Relaxed structures: P41212 SiO2(100) on Cmcm La3TaO7(110)

3 cells of SiO2(100) on 2 of La3TaO7(110), with [001] along [1-10]; the film is strained by +4.3% and −1.8% in the plane and +0.0% along its normal. The learned potential PET-MAD placed the film on the substrate, for up to three pairs of terminations. DFT then relaxed up to 6 Å on each side of the interface, with the rest of the substrate held and the rest of the film rigid, and the same atoms of each slab alone.

The interface (36 La, 180 O, 48 Si and 12 Ta atoms), relaxed in r2SCAN+rVV10:
276
Lattice="6.7355 0 0 0 15.4979 0 0 0 51.2" pbc="T T F"
La 0.929 7.46 6.792
La 0.929 15.209 6.792
O 6.369 5.897 7.08
O 6.369 13.646 7.08
O 6.348 1.552 7.283
La 4.2 2.221 7.325
O 6.348 9.302 7.283
La 4.2 9.97 7.325
O 3.185 0.121 7.592
O 3.185 7.87 7.592
O 2.893 4.067 7.661
O 2.893 11.816 7.661
O 1.021 7.399 9.212
O 1.021 15.148 9.212
O 2.501 1.979 9.334
La 5.823 5.717 9.265
O 2.501 9.728 9.334
La 5.823 13.466 9.265
O 4.817 3.411 9.385
O 4.817 11.16 9.385
Ta 2.958 0.047 9.593
Ta 2.781 3.961 9.556
Ta 2.958 7.796 9.593
Ta 2.781 11.709 9.556
La 6.725 1.91 9.673
La 6.725 9.659 9.673
O 0.909 4.203 9.791
O 0.909 11.952 9.791
O 4.858 0.313 9.862
O 3.28 5.848 9.885
O 4.858 8.062 9.862
O 3.28 13.597 9.885
O 2.607 0.252 11.511
O 2.607 8.001 11.511
O 2.892 3.675 11.564
O 2.892 11.423 11.564
O 6.103 5.85 11.663
O 6.103 13.599 11.663
O 6.365 1.937 12.01
O 6.365 9.686 12.01
La 1.692 5.812 12.205
La 1.692 13.561 12.205
La 5.055 0 12.661
La 5.055 3.874 12.661
La 5.055 7.749 12.661
La 5.055 11.623 12.661
La 1.682 1.937 13.117
La 1.682 9.686 13.117
O 3.745 5.812 13.312
O 3.745 13.561 13.312
O 3.96 1.937 13.631
O 3.96 9.686 13.631
O 0.796 4.141 13.847
O 0.796 7.482 13.847
O 0.796 11.89 13.847
O 0.796 15.231 13.847
O 0.15 1.937 15.378
O 5.224 4.141 15.402
O 5.224 7.482 15.402
O 0.15 9.686 15.378
O 5.224 11.89 15.402
O 5.224 15.231 15.402
La 3.366 5.812 15.617
La 3.366 13.561 15.617
Ta 0.423 0 15.783
Ta 0.423 3.874 15.783
Ta 0.423 7.749 15.783
Ta 0.423 11.623 15.783
La 4.216 1.937 15.949
La 4.216 9.686 15.949
O 2.358 0.267 16.164
O 2.358 3.608 16.164
O 0.696 5.812 16.188
O 2.358 8.016 16.164
O 2.358 11.357 16.164
O 0.696 13.561 16.188
O 0.05 0.267 17.719
O 0.05 3.608 17.719
O 0.05 8.016 17.719
O 0.05 11.357 17.719
O 3.622 5.812 17.934
O 3.622 13.561 17.934
O 3.837 1.937 18.254
O 3.837 9.686 18.254
La 5.9 5.812 18.448
La 5.9 13.561 18.448
La 2.527 0 18.904
La 2.527 3.874 18.904
La 2.527 7.749 18.904
La 2.527 11.623 18.904
La 5.89 1.937 19.361
La 5.89 9.686 19.361
O 1.202 5.814 19.543
O 1.149 13.575 19.706
O 4.867 7.482 19.934
O 1.422 2.077 20.017
O 1.466 9.681 19.985
O 4.982 11.858 19.968
O 4.861 15.253 19.984
O 4.952 4.139 20.079
O 4.295 9.719 21.45
O 2.739 11.959 21.507
O 2.65 15.344 21.458
O 4.274 1.961 21.738
O 2.639 7.423 21.714
O 2.651 4.264 21.78
La 0.673 5.875 21.789
Ta 4.637 7.808 21.836
Ta 4.68 11.712 21.91
Ta 4.571 3.853 21.988
La 1.139 13.662 22.039
Ta 4.637 15.471 21.961
O 6.516 0.44 22.193
O 6.484 8.22 22.153
O 5.314 13.536 22.248
O 4.94 5.896 22.279
La 1.849 9.719 22.305
La 1.644 1.983 22.363
O 6.49 3.634 22.453
O 6.503 11.097 22.518
O 4.095 11.342 23.705
O 4.006 15.216 23.718
O 4.157 8.174 23.756
O 4.253 3.933 23.931
O 0.874 5.837 24.105
La 3.112 6.02 24.061
La 5.629 9.736 24.52
O 1.287 9.029 24.721
O 0.961 13.703 24.677
O 1.576 2.967 24.773
La 6.272 4.291 24.967
La 5.212 13.697 24.955
O 4.842 5.974 26.014
Si 1.693 13.8 26.106
Si 2.166 3.182 26.24
Si 1.903 8.774 26.175
O 5.174 11.428 26.186
O 2.905 12.685 26.308
O 4.981 15.475 26.34
O 2.662 7.326 26.418
O 2.632 4.747 26.498
O 2.986 9.945 26.512
O 2.331 15.25 26.454
O 3.36 2.179 26.618
Si 3.647 0.59 26.935
Si 3.551 6.038 26.947
Si 3.718 11.359 26.855
O 0.791 3.135 27.196
O 0.638 8.764 27.216
O 0.532 13.518 27.213
O 3.847 6.062 28.525
O 3.89 11.401 28.48
O 3.78 0.6 28.573
Si 0.194 3.138 28.716
Si 0.148 8.444 28.728
Si 0.212 13.472 28.795
O 6.213 1.718 28.937
O 5.85 4.351 28.874
O 6.338 6.926 28.887
O 5.66 9.456 29.02
O 6.435 11.975 29.093
O 5.839 14.57 29.17
Si 5.257 5.801 29.305
Si 5.205 10.978 29.339
Si 5.19 0.532 29.36
O 1.432 3.391 29.716
O 1.416 8.619 29.713
O 1.524 13.743 29.689
O 4.867 0.731 30.928
O 4.858 5.875 30.872
O 4.837 11.039 30.902
Si 1.891 3.599 31.252
Si 1.891 8.765 31.252
Si 1.891 13.931 31.252
O 2.362 5.132 31.463
O 2.362 10.298 31.463
O 2.362 15.464 31.463
O 3.07 2.547 31.596
O 3.07 7.713 31.596
O 3.07 12.879 31.596
Si 3.545 1.015 31.801
Si 3.545 6.181 31.801
Si 3.545 11.347 31.801
O 0.61 3.301 32.187
O 0.61 8.467 32.187
O 0.61 13.633 32.187
O 3.983 0.821 33.34
O 3.983 5.987 33.34
O 3.983 11.152 33.34
Si 0.18 3.104 33.729
Si 0.18 8.27 33.729
Si 0.18 13.436 33.729
O 6.447 1.57 33.94
O 6.447 6.736 33.94
O 6.447 11.902 33.94
O 5.737 4.156 34.073
O 5.737 9.322 34.073
O 5.737 14.488 34.073
Si 5.263 0.522 34.278
Si 5.263 5.688 34.278
Si 5.263 10.854 34.278
O 1.463 3.403 34.663
O 1.463 8.569 34.663
O 1.463 13.735 34.663
O 4.826 0.719 35.817
O 4.826 5.885 35.817
O 4.826 11.05 35.817
Si 1.891 3.599 36.205
Si 1.891 8.765 36.205
Si 1.891 13.931 36.205
O 2.362 5.132 36.416
O 2.362 10.298 36.416
O 2.362 15.464 36.416
O 3.07 2.547 36.548
O 3.07 7.713 36.548
O 3.07 12.879 36.548
Si 3.545 1.015 36.754
Si 3.545 6.181 36.754
Si 3.545 11.347 36.754
O 0.61 3.301 37.139
O 0.61 8.467 37.139
O 0.61 13.633 37.139
O 3.983 0.821 38.293
O 3.983 5.987 38.293
O 3.983 11.152 38.293
Si 0.18 3.104 38.681
Si 0.18 8.27 38.681
Si 0.18 13.436 38.681
O 6.447 1.57 38.892
O 6.447 6.736 38.892
O 6.447 11.902 38.892
O 5.737 4.156 39.025
O 5.737 9.322 39.025
O 5.737 14.488 39.025
Si 5.263 0.522 39.23
Si 5.263 5.688 39.23
Si 5.263 10.854 39.23
O 1.463 3.403 39.615
O 1.463 8.569 39.615
O 1.463 13.735 39.615
O 4.832 0.687 40.784
O 4.832 5.853 40.784
O 4.832 11.019 40.784
Si 1.851 3.546 41.177
Si 1.851 8.712 41.177
Si 1.851 13.878 41.177
O 2.367 5.067 41.424
O 2.367 10.233 41.424
O 2.367 15.399 41.424
O 3.039 2.489 41.471
O 3.039 7.654 41.471
O 3.039 12.82 41.471
Si 3.52 0.98 41.69
Si 3.52 6.146 41.69
Si 3.52 11.312 41.69
O 0.538 3.239 42.063
O 0.538 8.405 42.063
O 0.538 13.571 42.063
O 4.102 0.831 43.222
O 4.102 5.997 43.222
O 4.102 11.163 43.222
Si 5.555 0.519 43.734
Si 0.522 3.186 43.728
Si 5.555 5.685 43.734
Si 0.522 8.352 43.728
Si 5.555 10.851 43.734
Si 0.522 13.518 43.728
O 6.544 1.679 44.037
O 5.92 4.201 44.039
O 6.544 6.845 44.037
O 5.92 9.367 44.039
O 6.544 12.011 44.037
O 5.92 14.533 44.039
O 1.837 3.491 44.433
O 1.837 8.657 44.433
O 1.837 13.823 44.433

The strained slab of P41212 SiO2(100) alone (96 O and 48 Si atoms), relaxed in r2SCAN+rVV10:
144
Lattice="6.7355 0 0 0 15.4979 0 0 0 32" pbc="T T F"
O 5.27 0.667 6.915
O 5.269 5.833 6.916
O 5.271 11 6.915
O 3.167 2.431 7.19
O 2.615 5.081 7.215
O 3.168 7.598 7.19
O 2.616 10.248 7.215
O 3.167 12.763 7.19
O 2.615 15.413 7.215
Si 3.913 0.958 7.545
Si 2.203 3.608 7.479
Si 3.913 6.125 7.545
Si 2.203 8.775 7.479
Si 3.914 11.291 7.545
Si 2.203 13.94 7.479
O 0.76 3.328 8.028
O 0.761 8.495 8.028
O 0.76 13.661 8.028
O 3.892 0.944 9.211
O 3.893 6.11 9.212
O 3.892 11.276 9.211
Si 0.169 3.199 9.554
Si 0.169 8.365 9.554
Si 0.169 13.531 9.554
O 6.407 1.699 9.789
O 5.751 4.281 9.813
O 6.407 6.865 9.788
O 5.751 9.447 9.813
O 6.407 12.031 9.789
O 5.751 14.613 9.813
Si 5.226 0.631 10.068
Si 5.227 5.797 10.068
Si 5.226 10.963 10.068
O 1.476 3.486 10.467
O 1.477 8.653 10.467
O 1.476 13.819 10.467
O 4.845 0.752 11.638
O 4.846 5.918 11.638
O 4.845 11.084 11.638
Si 1.91 3.645 12.018
Si 1.91 8.811 12.018
Si 1.91 13.977 12.018
O 2.38 0.012 12.229
O 2.38 5.178 12.229
O 2.38 10.344 12.229
O 3.088 2.593 12.361
O 3.088 7.759 12.361
O 3.088 12.925 12.361
Si 3.563 1.061 12.567
Si 3.563 6.227 12.567
Si 3.563 11.393 12.567
O 0.628 3.347 12.953
O 0.628 8.513 12.953
O 0.628 13.679 12.953
O 4.001 0.866 14.106
O 4.001 6.032 14.106
O 4.001 11.198 14.106
Si 0.199 3.15 14.495
Si 0.199 8.316 14.495
Si 0.199 13.482 14.495
O 6.465 1.616 14.705
O 6.465 6.782 14.705
O 6.465 11.948 14.705
O 5.755 4.202 14.839
O 5.755 9.367 14.839
O 5.755 14.533 14.839
Si 5.281 0.568 15.044
Si 5.281 5.734 15.044
Si 5.281 10.899 15.044
O 1.481 3.449 15.428
O 1.481 8.615 15.428
O 1.481 13.781 15.428
O 4.844 0.765 16.583
O 4.844 5.931 16.583
O 4.844 11.096 16.583
Si 1.91 3.645 16.971
Si 1.91 8.811 16.971
Si 1.91 13.977 16.971
O 2.38 0.012 17.181
O 2.38 5.178 17.181
O 2.38 10.344 17.181
O 3.088 2.593 17.314
O 3.088 7.759 17.314
O 3.088 12.925 17.314
Si 3.563 1.061 17.519
Si 3.563 6.227 17.519
Si 3.563 11.393 17.519
O 0.628 3.347 17.905
O 0.628 8.513 17.905
O 0.628 13.679 17.905
O 4.001 0.866 19.059
O 4.001 6.032 19.059
O 4.001 11.198 19.059
Si 0.199 3.15 19.447
Si 0.199 8.316 19.447
Si 0.199 13.482 19.447
O 6.465 1.616 19.658
O 6.465 6.782 19.658
O 6.465 11.948 19.658
O 5.755 4.202 19.791
O 5.755 9.367 19.791
O 5.755 14.533 19.791
Si 5.281 0.568 19.996
Si 5.281 5.734 19.996
Si 5.281 10.899 19.996
O 1.481 3.449 20.381
O 1.481 8.615 20.381
O 1.481 13.781 20.381
O 4.85 0.733 21.55
O 4.85 5.899 21.55
O 4.85 11.065 21.55
Si 1.869 3.592 21.942
Si 1.869 8.758 21.942
Si 1.869 13.924 21.942
O 3.058 2.534 22.237
O 2.385 5.113 22.19
O 3.058 7.7 22.237
O 2.385 10.279 22.19
O 3.058 12.866 22.237
O 2.385 15.445 22.19
Si 3.539 1.026 22.456
Si 3.539 6.192 22.456
Si 3.539 11.358 22.456
O 0.556 3.285 22.829
O 0.556 8.451 22.829
O 0.556 13.617 22.829
O 4.121 0.877 23.988
O 4.121 6.043 23.988
O 4.121 11.209 23.988
Si 5.573 0.565 24.5
Si 0.54 3.232 24.494
Si 5.573 5.731 24.5
Si 0.54 8.398 24.494
Si 5.573 10.897 24.5
Si 0.54 13.564 24.494
O 6.562 1.725 24.803
O 5.938 4.247 24.805
O 6.562 6.891 24.803
O 5.938 9.413 24.805
O 6.562 12.057 24.803
O 5.938 14.579 24.805
O 1.856 3.537 25.199
O 1.856 8.703 25.199
O 1.856 13.869 25.199

The interface (36 La, 180 O, 48 Si and 12 Ta atoms), relaxed in r2SCAN+rVV10:
276
Lattice="6.7355 0 0 0 15.4979 0 0 0 53.76" pbc="T T F"
O 2.215 6.614 6.715
O 2.215 14.363 6.715
La 3.994 5.746 7.643
La 3.994 13.495 7.643
La 1.134 7.738 8.127
La 1.134 15.487 8.127
O 6.074 6.452 8.354
O 6.074 14.2 8.354
O 3.242 7.333 9.172
O 3.242 15.082 9.172
O 3.622 4.261 9.268
O 3.622 12.01 9.268
O 0.943 7.537 10.64
O 0.943 15.286 10.64
O 2.471 1.951 10.668
O 2.471 9.7 10.668
O 0.991 4.189 10.815
La 5.865 5.791 10.758
O 0.991 11.938 10.815
La 5.865 13.54 10.758
Ta 2.91 3.84 11.024
Ta 2.91 11.589 11.024
Ta 2.94 0.029 11.066
Ta 2.94 7.778 11.066
La 6.596 2.006 11.2
La 6.596 9.755 11.2
O 4.851 0.316 11.401
O 4.851 8.065 11.401
O 4.888 3.607 11.542
O 3.149 5.845 11.492
O 4.888 11.355 11.542
O 3.149 13.594 11.492
O 2.59 0.274 12.985
O 2.652 3.614 13
O 2.59 8.023 12.985
O 2.652 11.363 13
O 6.13 5.863 13.066
O 6.13 13.612 13.066
O 6.365 1.937 13.444
O 6.365 9.686 13.444
La 1.692 5.812 13.638
La 1.692 13.561 13.638
La 5.055 0 14.094
La 5.055 3.874 14.094
La 5.055 7.749 14.094
La 5.055 11.623 14.094
La 1.682 1.937 14.551
La 1.682 9.686 14.551
O 3.745 5.812 14.745
O 3.745 13.561 14.745
O 3.96 1.937 15.065
O 3.96 9.686 15.065
O 0.796 4.141 15.28
O 0.796 7.482 15.28
O 0.796 11.89 15.28
O 0.796 15.231 15.28
O 0.15 1.937 16.811
O 5.224 4.141 16.835
O 5.224 7.482 16.835
O 0.15 9.686 16.811
O 5.224 11.89 16.835
O 5.224 15.231 16.835
La 3.366 5.812 17.05
La 3.366 13.561 17.05
Ta 0.423 0 17.216
Ta 0.423 3.874 17.216
Ta 0.423 7.749 17.216
Ta 0.423 11.623 17.216
La 4.216 1.937 17.382
La 4.216 9.686 17.382
O 2.358 0.267 17.597
O 2.358 3.608 17.597
O 0.696 5.812 17.621
O 2.358 8.016 17.597
O 2.358 11.357 17.597
O 0.696 13.561 17.621
O 0.05 0.267 19.152
O 0.05 3.608 19.152
O 0.05 8.016 19.152
O 0.05 11.357 19.152
O 3.622 5.812 19.368
O 3.622 13.561 19.368
O 3.837 1.937 19.687
O 3.837 9.686 19.687
La 5.9 5.812 19.882
La 5.9 13.561 19.882
La 2.527 0 20.338
La 2.527 3.874 20.338
La 2.527 7.749 20.338
La 2.527 11.623 20.338
La 5.89 1.937 20.794
La 5.89 9.686 20.794
O 1.157 5.792 21.116
O 1.123 13.54 21.137
O 1.459 2.003 21.342
O 4.924 7.449 21.389
O 1.468 9.691 21.39
O 4.987 11.867 21.449
O 4.885 15.27 21.425
O 4.975 4.15 21.483
O 2.668 7.469 22.855
O 4.436 9.657 22.938
O 2.674 15.21 22.853
O 4.408 1.979 22.963
O 2.728 11.931 22.952
O 2.734 4.195 23.142
La 0.967 5.897 23.286
Ta 4.607 7.627 23.298
Ta 4.619 3.874 23.414
Ta 4.668 11.708 23.411
La 1.012 13.566 23.354
Ta 4.651 15.462 23.383
O 6.557 0.317 23.609
La 1.732 1.856 23.646
O 6.479 8.113 23.734
La 1.985 9.712 23.725
O 6.668 3.674 23.805
O 5.125 5.81 23.758
O 5.091 13.585 23.75
O 6.58 11.251 23.887
O 3.807 0.449 25.083
O 3.928 8.096 25.115
O 4.094 11.106 25.134
O 4.476 3.525 25.358
La 5.773 9.543 25.649
O 1.555 2.585 25.973
O 1.272 8.993 25.962
La 6.622 3.967 26.157
La 3.478 1.748 26.843
La 2.722 7.954 27.201
O 5.238 8.015 27.526
O 5.706 2.353 27.614
O 1.764 5.689 27.876
O 2.389 0.42 28.562
O 2.288 9.76 28.722
Si 5.788 8.089 29.01
O 0.056 14.623 29.044
Si 6.052 2.766 29.106
O 6.592 4.31 29.059
O 0.704 11.969 29.147
Si 0.925 5.558 29.229
O 6.39 9.585 29.305
Si 6.452 13.146 29.419
Si 1.164 0.346 29.52
O 0.155 6.982 29.45
Si 1.078 10.329 29.525
O 0.373 1.74 29.76
O 4.992 12.833 29.928
O 4.666 2.695 29.95
O 4.495 7.835 29.966
O 1.662 5.269 30.663
O 1.358 10.432 31.136
O 1.428 15.328 31.052
Si 4.282 2.398 31.485
Si 4.273 7.554 31.528
Si 4.392 12.632 31.461
O 3.865 11.129 31.616
O 3.825 0.852 31.66
O 3.919 5.994 31.749
O 3.282 13.731 31.796
O 3.098 3.416 31.868
Si 2.667 4.978 31.887
O 3.082 8.558 31.975
Si 2.657 10.112 32.038
Si 2.711 15.239 32.011
O 5.592 2.666 32.391
O 5.608 7.882 32.378
O 5.691 12.949 32.365
O 2.123 5.205 33.394
O 2.245 15.442 33.544
O 2.279 10.401 33.577
Si 6.042 2.868 33.923
Si 6.042 8.034 33.923
Si 6.042 13.2 33.923
O 6.512 4.402 34.134
O 6.512 9.568 34.134
O 6.512 14.733 34.134
O 0.485 1.817 34.267
O 0.485 6.983 34.267
O 0.485 12.149 34.267
Si 0.96 0.285 34.472
Si 0.96 5.451 34.472
Si 0.96 10.617 34.472
O 4.76 2.571 34.858
O 4.76 7.737 34.858
O 4.76 12.902 34.858
O 1.398 0.09 36.011
O 1.398 5.256 36.011
O 1.398 10.422 36.011
Si 4.331 2.374 36.4
Si 4.331 7.54 36.4
Si 4.331 12.706 36.4
O 3.862 0.84 36.611
O 3.862 6.006 36.611
O 3.862 11.172 36.611
O 3.152 3.425 36.744
O 3.152 8.591 36.744
O 3.152 13.757 36.744
Si 2.678 4.957 36.949
Si 2.678 10.123 36.949
Si 2.678 15.289 36.949
O 5.613 2.672 37.334
O 5.613 7.838 37.334
O 5.613 13.005 37.334
O 2.241 5.154 38.488
O 2.241 10.32 38.488
O 2.241 15.486 38.488
Si 6.042 2.868 38.876
Si 6.042 8.034 38.876
Si 6.042 13.2 38.876
O 6.512 4.402 39.087
O 6.512 9.568 39.087
O 6.512 14.733 39.087
O 0.485 1.817 39.219
O 0.485 6.983 39.219
O 0.485 12.149 39.219
Si 0.96 0.285 39.425
Si 0.96 5.451 39.425
Si 0.96 10.617 39.425
O 4.76 2.571 39.81
O 4.76 7.737 39.81
O 4.76 12.902 39.81
O 1.398 0.09 40.964
O 1.398 5.256 40.964
O 1.398 10.422 40.964
Si 4.331 2.374 41.352
Si 4.331 7.54 41.352
Si 4.331 12.706 41.352
O 3.862 0.84 41.563
O 3.862 6.006 41.563
O 3.862 11.172 41.563
O 3.152 3.425 41.697
O 3.152 8.591 41.697
O 3.152 13.757 41.697
Si 2.678 4.957 41.901
Si 2.678 10.123 41.901
Si 2.678 15.289 41.901
O 5.613 2.672 42.286
O 5.613 7.838 42.286
O 5.613 13.005 42.286
O 2.247 5.122 43.455
O 2.247 10.288 43.455
O 2.247 15.454 43.455
Si 6.002 2.816 43.848
Si 6.002 7.982 43.848
Si 6.002 13.148 43.848
O 0.454 1.758 44.143
O 6.517 4.337 44.095
O 0.454 6.924 44.143
O 6.517 9.503 44.095
O 0.454 12.09 44.143
O 6.517 14.669 44.095
Si 0.935 0.25 44.361
Si 0.935 5.416 44.361
Si 0.935 10.582 44.361
O 4.688 2.509 44.734
O 4.688 7.675 44.734
O 4.688 12.841 44.734
O 1.518 0.101 45.893
O 1.518 5.266 45.893
O 1.518 10.432 45.893
Si 4.673 2.456 46.4
Si 2.97 4.955 46.405
Si 4.673 7.622 46.4
Si 2.97 10.121 46.405
Si 4.673 12.788 46.4
Si 2.97 15.287 46.405
O 3.959 0.949 46.708
O 3.335 3.471 46.71
O 3.959 6.115 46.708
O 3.335 8.637 46.71
O 3.959 11.281 46.708
O 3.335 13.803 46.71
O 5.988 2.761 47.104
O 5.988 7.927 47.104
O 5.988 13.093 47.104

The interface (36 La, 180 O, 48 Si and 12 Ta atoms), relaxed in r2SCAN+rVV10:
276
Lattice="6.7355 0 0 0 15.4979 0 0 0 56" pbc="T T F"
O 2.215 6.614 7.21
O 2.215 14.363 7.21
La 3.994 5.746 8.138
La 3.994 13.495 8.138
La 1.134 7.738 8.623
La 1.134 15.487 8.623
O 6.074 6.452 8.849
O 6.074 14.2 8.849
O 3.242 7.333 9.667
O 3.242 15.082 9.667
O 3.622 4.261 9.764
O 3.622 12.01 9.764
O 0.943 7.537 11.135
O 0.943 15.286 11.135
O 2.471 1.951 11.163
O 2.471 9.7 11.163
O 0.991 4.189 11.31
La 5.865 5.791 11.253
O 0.991 11.938 11.31
La 5.865 13.54 11.253
Ta 2.91 3.84 11.519
Ta 2.91 11.589 11.519
Ta 2.94 0.029 11.561
Ta 2.94 7.778 11.561
La 6.596 2.006 11.695
La 6.596 9.755 11.695
O 4.851 0.316 11.896
O 4.851 8.065 11.896
O 4.888 3.607 12.037
O 3.149 5.845 11.987
O 4.888 11.355 12.037
O 3.149 13.594 11.987
O 2.59 0.274 13.48
O 2.652 3.614 13.495
O 2.59 8.023 13.48
O 2.652 11.363 13.495
O 6.13 5.863 13.562
O 6.13 13.612 13.562
O 6.365 1.937 13.939
O 6.365 9.686 13.939
La 1.692 5.812 14.133
La 1.692 13.561 14.133
La 5.055 0 14.59
La 5.055 3.874 14.59
La 5.055 7.749 14.59
La 5.055 11.623 14.59
La 1.682 1.937 15.046
La 1.682 9.686 15.046
O 3.745 5.812 15.241
O 3.745 13.561 15.241
O 3.96 1.937 15.56
O 3.96 9.686 15.56
O 0.796 4.141 15.775
O 0.796 7.482 15.775
O 0.796 11.89 15.775
O 0.796 15.231 15.775
O 0.15 1.937 17.306
O 5.224 4.141 17.33
O 5.224 7.482 17.33
O 0.15 9.686 17.306
O 5.224 11.89 17.33
O 5.224 15.231 17.33
La 3.366 5.812 17.545
La 3.366 13.561 17.545
Ta 0.423 0 17.711
Ta 0.423 3.874 17.711
Ta 0.423 7.749 17.711
Ta 0.423 11.623 17.711
La 4.216 1.937 17.878
La 4.216 9.686 17.878
O 2.358 0.267 18.092
O 2.358 3.608 18.092
O 0.696 5.812 18.116
O 2.358 8.016 18.092
O 2.358 11.357 18.092
O 0.696 13.561 18.116
O 0.05 0.267 19.648
O 0.05 3.608 19.648
O 0.05 8.016 19.648
O 0.05 11.357 19.648
O 3.622 5.812 19.863
O 3.622 13.561 19.863
O 3.837 1.937 20.182
O 3.837 9.686 20.182
La 5.9 5.812 20.377
La 5.9 13.561 20.377
La 2.527 0 20.833
La 2.527 3.874 20.833
La 2.527 7.749 20.833
La 2.527 11.623 20.833
La 5.89 1.937 21.289
La 5.89 9.686 21.289
O 1.137 5.783 21.649
O 1.137 13.573 21.668
O 1.461 9.758 21.83
O 4.841 15.206 21.798
O 1.485 1.996 21.853
O 4.862 7.512 21.892
O 5.022 4.112 22.004
O 4.949 11.887 21.953
O 2.69 15.27 23.345
O 4.318 1.938 23.412
O 2.686 7.478 23.391
O 4.407 9.737 23.439
O 2.756 4.21 23.581
O 2.738 11.972 23.641
Ta 4.632 15.397 23.708
O 6.449 0.517 23.849
La 1.017 5.841 23.881
Ta 4.669 7.69 23.861
Ta 4.623 11.628 23.872
La 1.005 13.736 23.898
Ta 4.686 3.91 23.97
O 6.575 8.079 24.006
La 1.92 1.964 24.09
La 1.719 9.646 24.116
O 5.147 13.591 24.202
O 5.118 5.82 24.264
O 6.638 11.451 24.325
O 6.621 3.445 24.409
O 3.96 8.217 25.587
O 4.183 0.269 25.672
O 4.275 3.24 25.733
O 4.417 11.232 25.836
O 1.21 0.246 25.911
La 5.946 1.696 26.206
O 1.485 10.377 26.433
La 6.532 11.663 26.686
La 3.417 9.521 27.248
La 2.682 0.057 27.403
O 1.649 7.898 27.849
O 1.551 13.311 27.8
O 1.249 2.199 27.886
O 5.082 0.461 28.499
O 5.301 10.351 28.594
Si 1.211 8.076 29.319
Si 1.129 13.336 29.332
Si 1.045 2.689 29.362
O 0.583 4.326 29.433
O 0.566 14.848 29.634
O 0.062 12.15 29.674
Si 6.021 0.384 29.777
O 6.729 6.975 29.806
O 0.751 9.547 29.842
Si 6.247 10.612 29.84
O 6.625 1.877 30.145
Si 6.582 5.474 30.175
O 2.397 2.63 30.274
O 2.452 7.677 30.311
O 2.419 13.098 30.311
O 5.354 15.432 31.191
O 5.588 10.498 31.323
O 5.63 5.144 31.366
Si 2.716 2.372 31.833
Si 2.801 7.576 31.862
Si 2.71 12.74 31.852
O 3.152 11.188 32.024
O 3.09 0.834 32.122
O 3.243 6.017 32.071
O 3.919 3.397 32.227
O 3.957 8.629 32.237
Si 4.39 10.196 32.342
Si 4.364 4.921 32.4
O 3.845 13.735 32.417
Si 4.306 15.279 32.373
O 1.437 2.78 32.732
O 1.383 13.006 32.734
O 1.475 7.835 32.752
O 4.88 0.094 33.85
O 4.861 5.18 33.896
O 4.856 10.4 33.876
Si 1.041 2.914 34.288
Si 1.041 8.079 34.288
Si 1.041 13.245 34.288
O 0.571 4.447 34.499
O 0.571 9.613 34.499
O 0.571 14.779 34.499
O 6.598 1.862 34.632
O 6.598 7.028 34.632
O 6.598 12.194 34.632
Si 6.123 0.33 34.837
Si 6.123 5.496 34.837
Si 6.123 10.662 34.837
O 2.323 2.616 35.223
O 2.323 7.782 35.223
O 2.323 12.948 35.223
O 5.685 0.135 36.377
O 5.685 5.301 36.377
O 5.685 10.467 36.377
Si 2.753 2.419 36.765
Si 2.753 7.585 36.765
Si 2.753 12.751 36.765
O 3.222 0.885 36.976
O 3.222 6.051 36.976
O 3.222 11.217 36.976
O 3.931 3.47 37.109
O 3.931 8.636 37.109
O 3.931 13.802 37.109
Si 4.405 5.003 37.314
Si 4.405 10.169 37.314
Si 4.405 15.334 37.314
O 1.47 2.718 37.699
O 1.47 7.884 37.699
O 1.47 13.05 37.699
O 4.843 0.034 38.853
O 4.843 5.199 38.853
O 4.843 10.365 38.853
Si 1.041 2.914 39.241
Si 1.041 8.079 39.241
Si 1.041 13.245 39.241
O 0.571 4.447 39.452
O 0.571 9.613 39.452
O 0.571 14.779 39.452
O 6.598 1.862 39.584
O 6.598 7.028 39.584
O 6.598 12.194 39.584
Si 6.123 0.33 39.79
Si 6.123 5.496 39.79
Si 6.123 10.662 39.79
O 2.323 2.616 40.175
O 2.323 7.782 40.175
O 2.323 12.948 40.175
O 5.685 0.135 41.329
O 5.685 5.301 41.329
O 5.685 10.467 41.329
Si 2.753 2.419 41.717
Si 2.753 7.585 41.717
Si 2.753 12.751 41.717
O 3.222 0.885 41.928
O 3.222 6.051 41.928
O 3.222 11.217 41.928
O 3.931 3.47 42.062
O 3.931 8.636 42.062
O 3.931 13.802 42.062
Si 4.405 5.003 42.266
Si 4.405 10.169 42.266
Si 4.405 15.334 42.266
O 1.47 2.718 42.651
O 1.47 7.884 42.651
O 1.47 13.05 42.651
O 4.804 0.06 43.822
O 4.804 5.227 43.822
O 4.804 10.392 43.822
Si 0.967 2.953 44.151
Si 0.967 8.119 44.151
Si 0.967 13.285 44.151
O 0.538 4.489 44.294
O 0.538 9.655 44.294
O 0.538 14.822 44.294
O 6.56 1.891 44.542
O 6.56 7.056 44.542
O 6.56 12.222 44.542
Si 6.1 0.34 44.753
Si 6.1 5.506 44.753
Si 6.1 10.672 44.753
O 2.235 2.737 45.168
O 2.235 7.903 45.168
O 2.235 13.069 45.168
O 5.775 0.089 46.29
O 5.775 5.255 46.29
O 5.775 10.421 46.29
Si 3.204 2.407 46.353
Si 3.204 7.573 46.353
Si 3.204 12.739 46.353
O 3.353 0.895 46.686
O 3.353 6.061 46.686
O 3.353 11.227 46.686
O 3.977 3.553 47.034
O 3.977 8.719 47.034
O 3.977 13.885 47.034
Si 4.59 5.099 47.426
Si 4.59 10.264 47.426
Si 4.59 15.431 47.426
O 4.849 0.215 48.886
O 4.849 5.381 48.886
O 4.849 10.547 48.886
